Relaxed structures: amorphous Co70B21P9

A learned potential made each cell by melting and quenching, and DFT then relaxed it at 0 K.

A cell of the glass, with its volume free (21 B, 70 Co and 9 P atoms), relaxed in r2SCAN:
100
Lattice="9.8876 0 0 0 9.8876 0 0 0 9.8876" pbc="T T T"
Co 1.098 7.745 0.047
Co 5.679 1.512 0.343
P 7.663 5.401 0.274
Co 5 4.966 0.396
B 6.838 9.725 0.442
Co 0.62 5.294 0.517
Co 2.921 6.358 0.762
Co 8.988 3.181 0.937
P 4.992 7.135 0.963
Co 3.343 0.617 1.147
P 9.61 1.053 1.133
Co 1.472 2.308 1.401
Co 4.023 3.005 1.643
Co 8.924 7.621 1.591
Co 6.644 3.648 1.693
Co 1.239 9.302 1.776
B 7.155 8.56 1.928
Co 7.619 1.175 2.038
Co 6.698 6.399 2.029
Co 5.482 9.728 2.135
Co 2.287 4.613 2.218
Co 8.783 5.218 2.167
Co 3.439 8.216 2.226
B 5.595 1.809 2.337
B 0.474 3.855 2.3
Co 1.091 6.916 2.366
B 2.158 1.025 2.796
Co 4.54 5.319 2.81
B 2.812 6.407 3.196
Co 0.218 0.875 3.321
Co 8.862 3.04 3.399
B 0.347 8.526 3.499
Co 8.338 9.215 3.508
Co 3.848 1.419 3.635
B 3.568 3.615 3.614
Co 5.483 3.158 3.75
Co 6.325 8.075 3.767
Co 1.658 2.859 3.853
Co 7.184 4.743 3.886
Co 0.466 5.09 3.946
Co 8.69 6.871 3.923
B 5.9 6.233 3.994
B 8.225 1.258 4.135
P 4.469 9.179 4.138
Co 6.22 0.797 4.184
Co 2.236 9.434 4.289
Co 4.135 7.082 4.599
Co 2.745 5.097 4.702
Co 1.449 7.178 4.778
B 7.786 8.289 5.208
P 8.82 4.143 5.278
Co 5.126 4.936 5.337
B 5.175 2.074 5.38
P 1.988 1.433 5.51
Co 7.166 2.642 5.498
Co 9.877 8.915 5.497
Co 9.726 1.864 5.552
Co 7.909 0.297 5.843
Co 3.474 3.029 5.809
Co 6.934 6.574 5.772
Co 1.029 3.92 5.989
Co 3.989 0.516 6.1
Co 5.851 8.755 6.057
Co 9.344 6.128 6.168
B 6.105 0.843 6.326
B 1.723 5.818 6.334
B 3.644 5.881 6.367
Co 3.309 8.001 6.576
P 6.506 4.333 6.875
Co 1.704 9.771 7.034
B 7.422 1.679 7.335
Co 8.584 3.411 7.321
B 2.555 4.3 7.294
Co 0.982 7.479 7.304
Co 8.311 8.233 7.304
Co 5.43 2.333 7.383
Co 9.336 0.868 7.693
B 6.347 7.765 7.729
Co 1.747 2.346 7.75
Co 4.48 4.598 7.758
B 4.768 8.851 7.775
Co 7.274 5.957 8.035
Co 0.626 4.972 8.07
Co 2.64 6.162 8.247
Co 6.573 9.866 8.211
B 0.219 8.945 8.318
Co 3.771 0.854 8.527
Co 4.801 6.929 8.623
Co 2.867 8.538 8.826
P 0.069 3.01 8.921
Co 9.207 6.781 8.972
Co 6.694 3.677 9.077
P 4.472 2.983 9.249
Co 1.321 0.461 9.436
Co 7.92 1.654 9.381
Co 2.623 4.095 9.572
B 2.609 2.068 9.673
Co 6.975 7.751 9.768
Co 4.871 9.079 9.847
Co 8.862 9.31 9.805

A cell of the glass, with its volume free (21 B, 70 Co and 9 P atoms), relaxed in r2SCAN:
100
Lattice="9.8824 0 0 0 9.8824 0 0 0 9.8824" pbc="T T T"
Co 4.736 5.281 0.147
Co 2.26 6.123 0.16
Co 0.193 7.605 0.264
Co 4.216 9.292 0.297
Co 6.116 7.623 0.384
Co 6.789 3.697 0.631
Co 5.038 1.793 0.73
P 3.129 4.048 0.937
Co 8.676 5.454 0.87
Co 9.87 1.246 1.021
Co 2.43 1.949 1.047
P 3.994 7.26 1.037
B 6.587 5.656 1.088
Co 1.882 9.428 1.335
Co 1.009 4.545 1.634
Co 6.364 9.806 1.604
B 3.725 0.541 1.804
Co 7.861 7.391 1.936
Co 8.838 3.268 2.114
Co 9.553 8.957 2.126
P 8.15 0.994 2.16
Co 4.991 4.096 2.274
Co 1.179 7.098 2.359
Co 3.128 5.846 2.501
P 0.977 2.331 2.627
Co 6.592 2.386 2.638
Co 5.508 6.552 2.569
Co 3.641 8.501 2.824
Co 7.236 4.824 2.896
P 4.491 2.024 2.998
Co 2.69 3.525 3.221
Co 9.333 5.825 3.217
Co 2.604 0.874 3.414
B 1.617 8.904 3.399
P 5.811 8.848 3.518
B 1.536 5.38 3.699
Co 0.15 0.713 3.831
Co 7.826 9.553 3.814
Co 0.279 3.789 4.143
Co 7.497 7.061 4.286
Co 9.817 8.051 4.342
Co 8.204 2.309 4.419
Co 4.232 5.013 4.387
B 6.14 5.62 4.426
Co 2.361 7.147 4.629
Co 5.915 1.095 4.708
Co 6.149 3.572 4.749
Co 4.908 7.303 4.708
Co 3.921 2.455 5.042
Co 4.037 9.493 5.171
Co 1.633 2.178 5.303
Co 8.026 4.845 5.291
Co 1.609 9.624 5.437
Co 2.276 4.537 5.533
Co 0.297 5.822 5.531
B 8.811 9.265 5.59
B 7.624 0.732 5.685
Co 6.571 8.784 5.749
B 9.436 3.395 5.989
B 0.888 7.716 6.138
Co 9.561 1.258 6.183
B 5.567 2.318 6.333
Co 3.954 6.279 6.454
Co 6.331 6.25 6.453
B 2.034 6.36 6.508
Co 8.606 7.42 6.536
Co 4.564 4.012 6.664
B 4.845 8.119 6.714
Co 7.601 2.615 6.854
B 2.788 3.089 6.853
Co 3.497 1.136 6.978
Co 2.74 8.357 7.058
B 1.429 1.003 7.168
B 6.633 4.417 7.286
Co 5.921 0.664 7.361
Co 0.898 3.11 7.536
Co 8.862 4.83 7.546
Co 8.083 9.812 7.529
Co 0.437 9.074 7.676
Co 2.759 4.99 8.015
B 5.092 5.382 8.02
Co 0.786 6.673 7.961
Co 6.552 8.121 8.047
B 4.587 9.228 8.143
Co 5.66 2.874 8.445
Co 9.694 1.269 8.59
B 7.55 3.667 8.644
P 8.482 7.118 8.749
Co 4.202 7.259 8.668
B 4.439 1.03 8.816
Co 2.212 0.51 8.948
Co 3.36 2.843 8.863
Co 6.913 5.643 8.933
P 0.769 4.772 9.061
P 2.121 8.194 9.225
Co 7.383 1.522 9.438
B 6.071 9.729 9.402
Co 9.213 3.296 9.652
B 0.41 9.565 9.814
Co 8.175 9.18 9.878

A cell of the glass, with its volume free (21 B, 70 Co and 9 P atoms), relaxed in r2SCAN:
100
Lattice="9.9178 0 0 0 9.9178 0 0 0 9.9178" pbc="T T T"
Co 0.245 8.349 0.095
B 4.075 1.771 0.218
Co 5.098 4.263 0.331
B 2.288 8.116 0.256
P 5.798 6.349 0.438
Co 3.608 6.514 0.523
Co 7.948 9.546 0.541
Co 2.868 3.474 0.581
B 1.995 5.349 0.573
Co 9.784 5.875 0.647
B 7.974 1.673 0.716
Co 5.886 1.13 0.765
Co 5.697 8.556 0.792
Co 0.083 0.822 0.87
P 1.068 2.665 1.222
Co 9.012 3.468 1.157
Co 2.573 0.952 1.342
Co 7.517 5.447 1.433
B 8.926 7.511 1.411
Co 6.932 2.944 2.025
Co 1.585 7.043 2.014
Co 3.538 8.427 1.982
Co 4.636 2.702 2.139
Co 1.111 4.615 2.329
B 6.395 9.914 2.328
Co 5.348 6.707 2.518
Co 3.498 4.936 2.551
Co 7.46 8.16 2.615
Co 9.824 8.882 2.585
Co 8.198 0.871 2.67
Co 4.417 0.411 2.785
B 0.762 0.8 2.766
Co 2.555 2.604 3.047
B 5.447 8.597 3.018
Co 9.421 6.416 3.1
B 3.34 6.89 3.199
Co 0.071 2.599 3.327
Co 5.808 4.513 3.278
Co 8.218 4.336 3.469
B 7.322 6.201 3.467
Co 2.035 9.53 3.731
Co 6.095 1.674 3.928
B 7.961 2.416 3.961
B 0.836 7.857 4.036
B 1.499 1.457 4.3
P 0.26 4.697 4.438
P 7.513 9.683 4.418
Co 1.873 6.152 4.483
Co 4.265 3.454 4.596
Co 4.088 8.499 4.584
Co 9.658 0.513 4.67
Co 4.413 6.002 4.709
Co 6.401 7.524 4.694
Co 8.812 7.984 4.761
Co 3.655 1.181 4.867
B 6.477 5.509 4.958
Co 1.813 3.277 5.174
Co 6.843 3.597 5.417
Co 9.163 2.945 5.513
Co 8.49 5.689 5.516
P 2.097 8.56 5.669
Co 5.982 9.848 5.895
P 5.401 2.023 6.093
Co 1.709 0.806 6.23
P 3.235 4.832 6.15
Co 0.443 7.309 6.365
P 5.2 7.838 6.43
B 9.407 1.301 6.63
Co 8.364 9.522 6.574
B 6.931 5.171 6.73
Co 3.186 6.987 6.74
Co 1.022 4.999 6.766
Co 3.384 2.713 6.946
Co 7.308 7.245 7.094
Co 3.846 9.763 7.054
Co 7.383 1.737 7.221
Co 0.858 2.674 7.32
Co 8.43 3.898 7.479
Co 5.489 3.826 7.598
Co 1.865 8.776 7.979
Co 9.164 5.982 8.083
P 9.179 8.2 8.086
Co 0.175 0.337 8.271
Co 6.464 9.316 8.333
Co 5.122 1.468 8.36
Co 3.267 4.956 8.439
Co 5.159 7.309 8.527
Co 6.859 5.393 8.698
B 3.242 7.482 8.704
Co 2.374 1.505 8.821
B 3.945 3.065 8.863
Co 1.49 6.502 8.862
Co 9.113 2.21 8.962
B 7.166 1.121 9.119
Co 0.779 4.084 9.177
Co 7.003 3.142 9.473
B 8.584 4.555 9.476
Co 7.762 7.382 9.641
Co 3.812 9.478 9.568
B 1.652 9.761 9.836

A cell of the glass, with its volume free (21 B, 70 Co and 9 P atoms), relaxed in r2SCAN:
100
Lattice="9.9153 0 0 0 9.9153 0 0 0 9.9153" pbc="T T T"
Co 3.08 4.869 0.136
B 7.234 0.577 0.167
Co 0.58 4.829 0.218
Co 6.418 5.463 0.204
B 2.673 8.454 0.211
B 6.553 3.489 0.265
Co 8.646 6.411 0.256
Co 1.752 2.054 0.491
Co 4.376 9.356 0.625
B 5.579 1.26 0.73
P 9.637 2.896 0.888
B 4.658 5.814 1.165
Co 6.058 7.57 1.208
Co 0.846 7.665 1.419
B 0.048 9.483 1.431
B 8.406 0.279 1.452
Co 7.386 2.109 1.475
Co 5.076 3.231 1.586
B 1.722 5.735 1.649
Co 3.328 7.285 1.727
Co 8.051 4.415 1.796
Co 2.06 9.764 1.823
B 7.552 6.391 1.997
Co 6.409 9.768 1.964
P 3 2.767 2.22
Co 9.678 5.866 2.317
Co 8.467 8.152 2.328
Co 0.138 1.307 2.426
Co 0.988 3.736 2.396
Co 4.226 0.94 2.472
Co 3.385 4.975 2.525
B 4.713 8.711 2.455
Co 5.95 5.451 2.675
B 6.625 3.576 2.892
Co 8.089 0.384 3.459
Co 8.55 2.817 3.589
Co 1.741 6.598 3.57
Co 6.1 1.882 3.728
B 9.716 7.248 3.674
Co 6.246 7.947 3.671
Co 3.162 8.761 3.735
Co 0.695 9.026 3.712
Co 2.153 1.315 3.859
Co 7.998 6.303 4.035
Co 4.744 3.828 4.099
Co 2.334 3.732 4.305
Co 9.899 4.723 4.347
B 0.548 2.747 4.357
P 4.336 0.423 4.681
P 5.481 6.043 4.692
Co 7.017 4.264 4.851
Co 8.365 8.524 4.937
Co 9.79 0.907 5.03
Co 3.427 5.804 5.019
Co 6.401 0.005 5.124
B 7.798 1.561 5.087
Co 0.182 6.965 5.596
P 2.41 7.579 5.579
Co 4.653 8.17 5.739
Co 3.907 2.273 5.758
B 0.238 9.038 5.929
Co 2.431 9.872 5.968
Co 1.505 2.31 6.148
Co 8.951 3.025 6.076
B 3.088 4.158 6.066
P 8.703 5.303 6.133
Co 6.372 2.388 6.251
Co 6.82 6.568 6.274
Co 5.003 4.438 6.449
Co 1.194 4.675 6.399
P 6.618 8.696 6.897
Co 7.965 0.704 6.951
Co 5.023 0.462 7.078
Co 0.35 0.511 7.404
Co 1.319 8.039 7.407
Co 8.8 8.273 7.376
Co 7.224 4.342 7.492
Co 3.162 5.955 7.481
B 4.872 2.542 7.596
B 8.351 2.482 7.878
Co 2.944 3.432 7.909
P 5.451 5.916 7.946
Co 9.711 5.894 8.033
P 2.132 1.391 8.216
Co 0.456 3.132 8.239
Co 3.353 9.07 8.248
B 1.618 4.919 8.438
Co 7.036 7.262 8.668
Co 6.582 2.02 8.796
Co 5.031 3.977 8.97
B 9.872 7.646 9.029
Co 6.038 9.383 8.999
Co 4.136 1.614 9.265
Co 9.015 1.304 9.432
Co 8.322 3.872 9.401
Co 1.854 6.818 9.373
Co 4.387 7.101 9.415
Co 0.954 9.365 9.491
B 2.739 0.341 9.913
Co 8.406 8.817 9.893
